Relaxed structures from a DFT study of Cu on Ga's site at the Ga core of the 30° Shockley partial in GaAs (F-43m)

They can include metastable forms and reference structures, such as a clean host or a free molecule. Learned potentials proposed many of the starting structures, and made any amorphous part.

The defect in the dipole's cell (As288CuGa287, charge -2), relaxed in r2SCAN:
576
Lattice="21.4436 -19.6645 0.9696 20.3312 19.6645 -0.8532 0 0 16.0337" pbc="T T T"
As 12.496 9.421 -0.37
Ga 28.724 10.222 -0.286
As 17.198 6.134 -0.185
As 24.155 6.118 -0.152
Ga 19.519 6.944 -0.152
Ga 26.463 6.931 -0.205
As 19.49 9.395 -0.165
As 26.428 9.385 -0.209
Ga 14.835 10.229 -0.231
Ga 21.806 10.208 -0.158
As 14.858 12.678 -0.213
Ga 17.264 3.686 -0.119
Ga 24.226 3.665 -0.099
As 21.805 12.662 -0.123
Ga 17.183 13.495 -0.128
Ga 24.113 13.477 -0.15
As 24.136 15.932 -0.076
Ga 22.031 0.396 0.044
As 17.254 15.948 -0.049
Ga 19.575 16.773 -0.016
As 12.969 -0.452 0.141
Ga 15.215 0.419 0.052
Ga 26.864 -2.865 0.226
Ga 12.986 -2.913 0.287
As 31.661 -3.573 0.367
Ga 10.728 -6.303 0.471
Ga 31.638 -6.046 0.469
As 10.756 -3.893 0.477
As 8.392 -7.007 0.596
Ga 6.097 -2.899 0.72
Ga 34.056 -2.829 0.811
As 6.139 -0.424 0.861
Ga 3.898 0.443 0.968
As 41.22 -0.425 1.103
Ga 38.92 0.402 1.15
As 4.217 2.887 1.204
As 34.178 -0.372 1.272
Ga 6.577 3.693 1.266
As 6.636 6.15 1.367
Ga 34.492 3.746 1.51
As 34.523 6.192 1.542
Ga 8.982 6.943 1.553
Ga 11.335 10.271 1.61
As 11.427 2.815 1.681
As 32.194 2.986 1.677
As 13.691 6.137 1.718
Ga 29.911 6.994 1.675
As 29.89 9.436 1.697
As 9.582 -0.618 1.765
Ga 13.744 3.683 1.796
Ga 27.689 3.669 1.848
As 27.625 6.129 1.791
Ga 16.022 6.948 1.806
As 16.006 9.398 1.785
As 22.964 9.387 1.842
Ga 18.329 10.216 1.839
Ga 25.273 10.199 1.804
As 25.264 12.652 1.835
As 18.436 2.856 1.909
As 25.387 2.851 1.91
Ga 20.75 3.67 1.919
As 20.683 6.122 1.861
Ga 22.997 6.934 1.852
As 18.344 12.669 1.875
Ga 20.66 13.487 1.895
As 23.222 -0.421 2.047
As 30.05 -0.414 1.953
Ga 25.529 0.396 2.007
As 20.714 15.943 1.979
Ga 23.024 16.773 1.96
As 16.278 -0.412 2.112
Ga 11.765 0.402 2.075
Ga 18.578 0.409 2.068
As 18.727 -16.793 2.212
Ga 21.034 -15.962 2.178
As 21.04 -3.685 2.19
Ga 16.407 -2.865 2.216
Ga 23.356 -2.873 2.19
As 21.104 -13.504 2.253
Ga 16.495 -12.672 2.315
Ga 23.422 -12.684 2.261
As 16.499 -10.219 2.337
As 23.449 -10.227 2.288
Ga 18.808 -9.406 2.292
Ga 25.775 -9.41 2.328
As 18.786 -6.952 2.274
As 25.77 -6.954 2.301
Ga 21.1 -6.138 2.256
As 14.114 -3.701 2.307
As 28.059 -3.676 2.275
Ga 30.395 -2.832 2.296
Ga 14.153 -6.156 2.353
Ga 28.101 -6.131 2.367
Ga 9.555 -3.006 2.408
Ga 32.191 0.634 2.369
As 30.452 -10.248 2.477
Ga 11.875 -9.44 2.47
As 11.859 -6.996 2.498
As 32.8 -6.923 2.522
Ga 7.233 -6.2 2.615
Ga 35.149 -6.141 2.75
As 7.251 -3.755 2.669
Ga 7.492 0.419 2.748
As 35.194 -3.687 2.843
Ga 37.548 -2.899 2.937
As 2.831 -0.424 2.978
Ga 0.541 0.416 3.038
As 37.791 -0.44 3.15
Ga 35.501 0.352 3.241
As 7.794 2.832 3.258
As 35.616 2.85 3.465
Ga 10.168 3.596 3.606
As 10.164 6.079 3.591
Ga 33.378 6.987 3.566
As 12.497 9.412 3.645
Ga 31.09 3.836 3.69
As 31.051 6.256 3.682
Ga 12.495 6.942 3.696
Ga 28.736 10.223 3.721
As 14.928 2.858 3.844
As 28.845 2.853 3.843
As 17.195 6.121 3.825
Ga 26.469 6.942 3.801
As 19.494 9.391 3.844
As 26.433 9.396 3.799
Ga 14.833 10.225 3.775
As 14.85 12.682 3.803
As 21.921 2.852 3.934
Ga 17.258 3.671 3.894
Ga 24.227 3.666 3.909
As 24.162 6.121 3.855
Ga 19.516 6.938 3.858
Ga 21.81 10.209 3.851
As 21.821 12.665 3.885
Ga 17.181 13.489 3.882
Ga 24.131 13.486 3.858
As 24.185 15.946 3.931
Ga 22.066 0.401 4.042
Ga 28.926 0.367 3.981
As 17.237 15.943 3.977
Ga 19.56 16.77 3.997
As 19.768 -0.417 4.063
As 26.633 -0.426 4.057
Ga 15.057 0.415 4.086
As 22.181 -16.784 4.176
Ga 17.574 -15.971 4.235
Ga 24.507 -15.952 4.186
As 17.574 -3.688 4.217
As 24.534 -3.692 4.216
Ga 19.876 -2.869 4.183
Ga 26.86 -2.872 4.248
As 12.732 -0.431 4.198
As 17.636 -13.508 4.302
As 24.582 -13.496 4.269
Ga 19.945 -12.686 4.266
Ga 26.914 -12.679 4.33
As 19.963 -10.227 4.293
As 26.951 -10.219 4.348
Ga 22.279 -9.411 4.288
As 15.324 -6.963 4.342
As 22.265 -6.956 4.269
Ga 17.628 -6.141 4.279
Ga 24.588 -6.145 4.291
Ga 12.938 -2.88 4.3
As 13.047 -10.239 4.442
Ga 15.346 -9.413 4.354
As 29.303 -6.927 4.402
As 31.664 -3.581 4.394
Ga 29.289 -9.397 4.455
Ga 10.669 -6.139 4.489
Ga 31.642 -6.06 4.493
As 10.635 -3.659 4.501
As 8.383 -6.992 4.606
Ga 6.169 -2.9 4.723
As 6.415 -0.436 4.819
Ga 34.053 -2.854 4.853
Ga 4.085 0.417 4.941
Ga 32.262 0.637 4.857
As 41.149 -0.427 5.133
Ga 38.854 0.404 5.21
As 4.246 2.874 5.204
As 34.386 -0.437 5.286
Ga 6.593 3.682 5.26
As 6.646 6.143 5.364
Ga 34.514 3.741 5.492
As 34.532 6.188 5.549
As 32.229 2.967 5.641
Ga 8.987 6.94 5.555
Ga 11.333 10.269 5.622
As 11.385 2.791 5.713
As 13.678 6.118 5.733
Ga 29.906 6.999 5.713
As 29.889 9.439 5.716
Ga 13.724 3.657 5.814
Ga 27.68 3.672 5.832
As 27.62 6.132 5.8
Ga 16.014 6.937 5.811
As 16.002 9.39 5.787
Ga 18.327 10.209 5.844
Ga 25.271 10.195 5.815
As 18.441 2.857 5.917
As 25.38 2.85 5.92
Ga 20.754 3.67 5.927
As 20.685 6.121 5.869
Ga 22.998 6.932 5.859
As 22.962 9.385 5.852
As 25.258 12.646 5.851
As 18.347 12.662 5.878
Ga 20.663 13.485 5.896
As 30.248 -0.36 5.953
Ga 18.596 0.408 6.041
As 20.722 15.941 5.976
Ga 23.032 16.779 5.952
As 16.302 -0.418 6.06
As 23.196 -0.425 6.074
Ga 25.493 0.395 6.05
As 18.711 -16.792 6.227
Ga 21.024 -15.961 6.191
As 21.036 -3.687 6.201
Ga 16.409 -2.87 6.209
Ga 23.35 -2.876 6.199
As 21.097 -13.502 6.263
Ga 16.5 -12.672 6.323
Ga 23.416 -12.677 6.271
As 23.448 -10.221 6.296
Ga 18.808 -9.407 6.303
Ga 25.776 -9.404 6.34
As 18.784 -6.953 6.287
As 25.777 -6.946 6.31
Ga 14.158 -6.16 6.347
Ga 21.096 -6.14 6.267
As 14.116 -3.706 6.285
As 28.081 -3.658 6.285
Ga 30.423 -2.798 6.335
Ga 11.624 0.391 6.272
As 16.5 -10.219 6.35
Ga 11.874 -9.444 6.444
As 11.862 -7.001 6.438
Ga 28.111 -6.118 6.382
As 30.453 -10.252 6.487
As 32.793 -6.926 6.544
Ga 7.226 -6.212 6.635
Ga 9.522 -3.004 6.627
As 7.225 -3.771 6.717
Ga 35.141 -6.144 6.776
As 35.171 -3.691 6.879
As 2.867 -0.417 6.917
Ga 7.348 0.439 6.949
Ga 37.521 -2.89 6.965
Ga 0.571 0.415 6.999
As 37.7 -0.425 7.211
As 9.515 -0.611 7.256
As 7.756 2.858 7.287
Ga 35.395 0.424 7.367
As 35.596 2.892 7.491
Ga 10.146 3.613 7.629
As 10.154 6.089 7.604
Ga 33.371 6.99 7.572
Ga 31.095 3.716 7.685
As 31.07 6.175 7.68
Ga 12.489 6.947 7.706
As 12.495 9.414 7.656
Ga 28.723 10.223 7.732
As 28.82 2.873 7.843
As 17.197 6.135 7.835
Ga 26.462 6.931 7.813
As 26.427 9.385 7.809
Ga 14.835 10.221 7.778
As 14.858 12.668 7.808
Ga 29.022 0.422 7.933
As 21.917 2.849 7.945
As 14.949 2.857 7.852
Ga 17.264 3.686 7.899
Ga 24.225 3.665 7.92
As 24.154 6.118 7.866
Ga 19.519 6.944 7.866
As 19.49 9.395 7.855
Ga 21.805 10.208 7.86
As 21.805 12.662 7.897
Ga 17.183 13.492 7.881
Ga 24.112 13.477 7.868
As 24.137 15.932 7.944
As 26.708 -0.415 8.034
As 17.25 15.943 7.978
Ga 19.571 16.77 7.997
As 19.726 -0.416 8.081
Ga 15.215 0.419 8.069
Ga 22.031 0.396 8.062
As 22.188 -16.786 8.176
Ga 24.514 -15.956 8.184
As 17.558 -3.684 8.227
As 24.535 -3.686 8.218
Ga 19.865 -2.868 8.192
As 12.969 -0.452 8.159
Ga 17.572 -15.97 8.256
As 17.634 -13.507 8.315
As 24.584 -13.5 8.268
Ga 19.942 -12.687 8.278
Ga 26.918 -12.691 8.332
As 19.964 -10.228 8.302
Ga 22.28 -9.41 8.298
As 22.267 -6.955 8.276
Ga 17.616 -6.139 8.289
Ga 24.589 -6.14 8.297
Ga 12.986 -2.913 8.305
Ga 26.861 -2.867 8.251
As 13.026 -10.221 8.449
As 26.951 -10.228 8.354
Ga 15.335 -9.412 8.363
As 15.309 -6.958 8.353
As 29.298 -6.931 8.415
As 31.649 -3.578 8.426
Ga 29.285 -9.4 8.465
Ga 10.728 -6.303 8.488
Ga 31.635 -6.053 8.518
As 10.757 -3.893 8.495
As 8.391 -7.007 8.614
Ga 6.097 -2.899 8.739
Ga 34.041 -2.849 8.928
As 6.138 -0.424 8.878
Ga 3.897 0.442 8.986
As 41.213 -0.428 9.121
Ga 38.911 0.395 9.201
As 4.216 2.885 9.222
As 34.182 -0.391 9.333
Ga 6.576 3.692 9.283
As 6.635 6.148 9.384
Ga 34.49 3.737 9.536
As 34.523 6.185 9.557
Ga 8.98 6.943 9.571
Ga 11.33 10.284 9.63
As 11.427 2.815 9.699
As 32.194 2.972 9.698
As 13.69 6.138 9.737
Ga 29.912 6.992 9.691
As 29.891 9.434 9.712
As 9.582 -0.617 9.783
Ga 13.744 3.685 9.814
As 27.625 6.13 9.807
Ga 16.019 6.957 9.823
As 15.999 9.409 9.804
Ga 25.271 10.2 9.822
As 25.387 2.85 9.927
As 18.435 2.858 9.927
Ga 20.75 3.671 9.937
Ga 27.689 3.669 9.868
As 20.682 6.123 9.879
Ga 22.996 6.935 9.87
As 22.962 9.388 9.86
Ga 18.323 10.222 9.855
As 18.333 12.674 9.894
As 25.263 12.652 9.853
Ga 20.65 13.489 9.911
As 30.057 -0.439 9.981
Ga 25.531 0.394 10.029
As 20.704 15.944 9.997
Ga 23.016 16.772 9.977
As 16.278 -0.412 10.13
As 23.224 -0.422 10.064
Ga 11.765 0.403 10.092
Ga 18.578 0.41 10.085
As 18.723 -16.797 10.235
Ga 21.03 -15.965 10.197
As 21.04 -3.686 10.204
Ga 16.408 -2.865 10.233
Ga 23.356 -2.874 10.205
As 21.1 -13.507 10.271
Ga 16.493 -12.674 10.334
Ga 23.418 -12.687 10.278
As 23.444 -10.231 10.304
Ga 18.807 -9.407 10.308
Ga 25.769 -9.414 10.346
As 18.786 -6.953 10.29
As 25.76 -6.96 10.317
Ga 21.099 -6.139 10.272
As 14.115 -3.701 10.324
As 28.042 -3.681 10.287
As 16.499 -10.221 10.354
Ga 14.154 -6.156 10.37
Ga 28.088 -6.133 10.392
Ga 9.555 -3.006 10.426
Ga 30.386 -2.868 10.396
Ga 32.188 0.624 10.428
As 30.45 -10.251 10.498
Ga 11.875 -9.441 10.485
As 11.86 -6.996 10.514
As 32.801 -6.918 10.554
Ga 7.232 -6.2 10.633
As 7.251 -3.755 10.688
Ga 35.149 -6.087 10.755
Ga 7.491 0.419 10.765
As 35.126 -3.675 10.948
Ga 37.467 -2.925 10.947
As 2.828 -0.425 10.995
Ga 0.537 0.412 11.058
As 37.769 -0.458 11.177
Ga 35.477 0.341 11.348
As 7.794 2.832 11.276
As 35.618 2.854 11.487
Ga 10.168 3.599 11.623
As 10.164 6.081 11.608
Ga 33.378 6.988 11.581
Ga 31.091 3.836 11.707
As 31.051 6.256 11.696
Ga 12.493 6.952 11.714
As 12.495 9.421 11.662
Ga 28.737 10.222 11.737
As 17.191 6.128 11.843
Ga 26.47 6.943 11.818
As 26.433 9.396 11.815
Ga 14.826 10.254 11.794
As 14.83 12.705 11.823
As 14.928 2.859 11.861
As 28.846 2.852 11.858
Ga 17.256 3.676 11.911
Ga 24.228 3.666 11.926
As 24.163 6.121 11.871
Ga 19.514 6.943 11.875
As 19.489 9.396 11.861
Ga 21.806 10.212 11.868
As 21.814 12.668 11.902
Ga 17.158 13.505 11.9
Ga 24.126 13.487 11.875
As 24.179 15.947 11.948
Ga 28.938 0.366 12
As 21.922 2.852 11.95
As 17.207 15.955 11.993
Ga 19.531 16.767 12.012
As 19.769 -0.417 12.079
As 26.64 -0.428 12.073
Ga 15.058 0.416 12.103
Ga 22.067 0.4 12.058
As 22.177 -16.788 12.194
Ga 24.502 -15.955 12.203
As 17.576 -3.688 12.233
As 24.527 -3.693 12.232
Ga 19.879 -2.869 12.2
As 12.732 -0.431 12.215
Ga 17.568 -15.965 12.257
As 17.638 -13.503 12.321
As 24.578 -13.501 12.285
Ga 19.944 -12.684 12.284
Ga 26.909 -12.683 12.347
As 19.962 -10.226 12.31
Ga 22.278 -9.411 12.305
As 22.262 -6.956 12.286
Ga 17.629 -6.141 12.296
Ga 24.585 -6.145 12.307
Ga 12.939 -2.88 12.317
Ga 26.852 -2.877 12.263
As 26.945 -10.226 12.364
Ga 15.347 -9.412 12.37
As 15.325 -6.961 12.358
As 29.296 -6.935 12.414
As 31.734 -3.548 12.388
As 13.047 -10.239 12.456
Ga 29.278 -9.396 12.471
Ga 10.669 -6.14 12.505
Ga 31.614 -5.994 12.497
As 10.636 -3.659 12.518
As 8.383 -6.992 12.622
Ga 6.165 -2.9 12.74
As 6.414 -0.436 12.835
Cu 34.002 -2.852 12.861
Ga 32.32 0.633 12.915
Ga 4.084 0.416 12.957
As 41.145 -0.43 13.15
Ga 38.844 0.391 13.228
As 4.246 2.874 13.22
As 34.37 -0.524 13.332
Ga 6.592 3.683 13.277
As 6.646 6.144 13.379
Ga 34.513 3.753 13.507
As 34.532 6.198 13.565
Ga 8.987 6.947 13.571
Ga 11.332 10.299 13.632
As 11.385 2.792 13.73
As 32.228 2.977 13.658
As 13.678 6.122 13.748
Ga 29.908 6.999 13.727
As 29.89 9.44 13.732
Ga 13.724 3.661 13.831
Ga 27.681 3.673 13.845
As 27.621 6.133 13.816
Ga 16.011 6.948 13.829
As 15.996 9.402 13.805
Ga 25.27 10.195 13.831
As 25.381 2.85 13.936
As 18.441 2.858 13.932
Ga 20.754 3.671 13.943
As 20.684 6.123 13.885
Ga 22.998 6.933 13.875
As 22.961 9.386 13.867
Ga 18.322 10.217 13.862
As 25.257 12.646 13.866
As 18.337 12.67 13.894
Ga 20.654 13.488 13.914
As 30.261 -0.36 13.962
As 20.711 15.944 13.989
Ga 23.023 16.779 13.968
As 16.303 -0.418 14.076
As 23.197 -0.425 14.091
Ga 18.597 0.409 14.057
Ga 25.494 0.393 14.061
As 18.709 -16.798 14.243
Ga 21.018 -15.963 14.208
As 21.038 -3.687 14.22
Ga 16.41 -2.87 14.226
Ga 23.352 -2.876 14.218
As 21.097 -13.503 14.28
Ga 16.5 -12.665 14.339
Ga 23.414 -12.678 14.288
As 23.446 -10.222 14.313
Ga 18.809 -9.403 14.32
As 18.785 -6.95 14.305
As 25.773 -6.948 14.327
Ga 21.098 -6.139 14.284
As 14.118 -3.706 14.302
As 28.073 -3.656 14.298
Ga 30.429 -2.813 14.271
Ga 11.624 0.392 14.289
As 16.501 -10.214 14.367
Ga 25.773 -9.404 14.356
Ga 14.159 -6.16 14.364
Ga 28.105 -6.115 14.386
As 30.455 -10.246 14.499
Ga 11.876 -9.444 14.46
As 11.863 -7.001 14.455
As 32.801 -6.9 14.535
Ga 9.521 -3.004 14.643
Ga 7.226 -6.213 14.651
As 7.224 -3.772 14.733
Ga 35.14 -6.06 14.802
As 35.13 -3.627 14.799
As 2.868 -0.417 14.933
Ga 37.461 -2.901 14.99
Ga 0.572 0.414 15.01
Ga 7.348 0.439 14.965
As 37.684 -0.423 15.228
As 9.515 -0.61 15.272
Ga 35.375 0.461 15.298
As 7.756 2.858 15.304
As 35.602 2.915 15.507
Ga 10.146 3.615 15.646
As 10.155 6.092 15.619
Ga 33.372 6.994 15.587
Ga 31.094 3.725 15.691
As 31.07 6.181 15.699
Ga 12.49 6.952 15.721
Ga 29.019 0.422 15.917
As 14.949 2.857 15.867
As 28.821 2.875 15.857
As 26.707 -0.414 16.05
As 21.917 2.849 15.961
As 19.726 -0.416 16.097
As 22.188 -16.786 16.191
Ga 24.514 -15.955 16.2
As 17.559 -3.683 16.245
As 24.537 -3.684 16.241
Ga 19.866 -2.867 16.21
Ga 17.575 -15.959 16.267
As 17.638 -13.498 16.33
As 24.585 -13.499 16.285
Ga 19.945 -12.681 16.293
Ga 26.919 -12.689 16.348
As 19.967 -10.224 16.319
Ga 22.282 -9.407 16.315
As 22.27 -6.953 16.294
Ga 17.617 -6.137 16.307
Ga 24.592 -6.139 16.314
As 26.952 -10.226 16.37
Ga 15.335 -9.41 16.38
As 15.31 -6.956 16.37
As 29.301 -6.927 16.423
As 13.026 -10.218 16.467
Ga 29.287 -9.396 16.475
